Relaxed point defects in Mn4Si7 (P-4c2)

Each is one defect in a periodic cell, named by the atoms that it adds and removes. Nearby atoms may have rearranged, and its site needn't be the most stable one. Unless it was free, the lattice is the bulk crystal's, which may come from another functional.

One interstitial Be atom (BeMn32Si56, net moment 0.1 μB), relaxed in r2SCAN with the lattice free:
89
Lattice="-5.4951 -5.4801 -0.0024 -5.4935 5.4784 -0.002 16.4759 0.0017 -17.168" pbc="T T T"
Mn 10.952 0.003 -17.162
Mn 5.518 0.001 -17.148
Si 7.387 -1.282 -16.523
Si 12.874 -1.233 -16.492
Si 14.569 1.228 -16.494
Si 9.074 1.273 -16.514
Mn 10.977 -2.735 -16.047
Mn 10.976 2.74 -16.046
Si 9.857 -0.859 -15.243
Si 6.603 0.858 -15.236
Si 12.066 0.857 -15.233
Si 9.909 4.633 -15.218
Mn 8.232 -2.744 -14.926
Mn 8.231 2.745 -14.929
Si 6.349 3.736 -14.051
Si 6.366 -1.752 -14.037
Si 10.103 1.747 -14.044
Si 4.617 1.751 -14.046
Mn 2.738 0 -13.888
Mn 8.232 0.002 -13.854
Si 7.32 -3.638 -12.878
Si 3.674 -1.837 -12.892
Si 9.14 -1.849 -12.879
Mn 5.482 -0.001 -12.859
Si 7.296 1.846 -12.892
Mn 10.982 0.003 -12.848
Mn 5.474 -2.751 -11.826
Si 1.807 -0.883 -11.773
Si 9.157 0.885 -11.769
Mn 5.494 2.753 -11.825
Si 7.261 -0.874 -11.707
Si 3.714 0.877 -11.705
Mn 2.737 -2.737 -10.837
Mn 2.736 2.738 -10.829
Si 0.933 1.016 -10.597
Si 4.538 4.464 -10.596
Si 4.632 -1.064 -10.508
Si 6.335 1.064 -10.508
Mn 2.745 -0.03 -9.68
Mn 8.221 0.03 -9.676
Si 4.506 -3.576 -9.519
Si 0.961 -1.903 -9.523
Si 6.74 -1.884 -9.24
Si 4.224 1.885 -9.238
Be 2.733 -2.735 -8.581
Mn -0.012 0 -8.606
Mn 5.483 0.001 -8.551
Si -1.902 -1.246 -7.909
Si 1.879 1.247 -7.909
Si 1.895 -4.507 -7.641
Si 3.576 -0.97 -7.639
Mn 0.019 -2.729 -7.485
Mn -0.041 2.729 -7.484
Si 1.054 -0.852 -6.648
Si -1.078 0.852 -6.648
Si 4.471 0.941 -6.556
Si 1.002 4.539 -6.558
Mn 2.737 -2.74 -6.323
Mn 2.735 2.741 -6.327
Si -0.888 -1.77 -5.454
Si 0.865 1.768 -5.455
Si 0.873 -3.658 -5.392
Si -0.896 3.658 -5.392
Mn -2.772 0.008 -5.34
Mn 2.746 -0.007 -5.339
Si -1.86 -3.644 -4.283
Si -3.661 -1.836 -4.283
Si 1.837 -1.805 -4.266
Mn -5.509 -0.001 -4.329
Mn -0.013 0 -4.3
Si -1.856 1.802 -4.264
Mn -0.008 -2.737 -3.298
Mn -0.013 2.735 -3.284
Si -1.78 -0.863 -3.132
Si -3.763 0.87 -3.131
Si 1.752 0.867 -3.129
Si -1.76 4.615 -3.123
Mn -2.757 -2.739 -2.24
Mn -2.758 2.743 -2.236
Si -4.656 -1.088 -1.936
Si -6.366 1.105 -1.933
Si -0.871 1.072 -1.917
Si -4.655 4.398 -1.934
Mn -8.237 0 -1.135
Mn -2.792 0.004 -1.146
Si -4.249 -3.591 -0.685
Si -6.751 -1.898 -0.688
Si -1.292 -1.854 -0.654
Si -4.254 1.883 -0.684
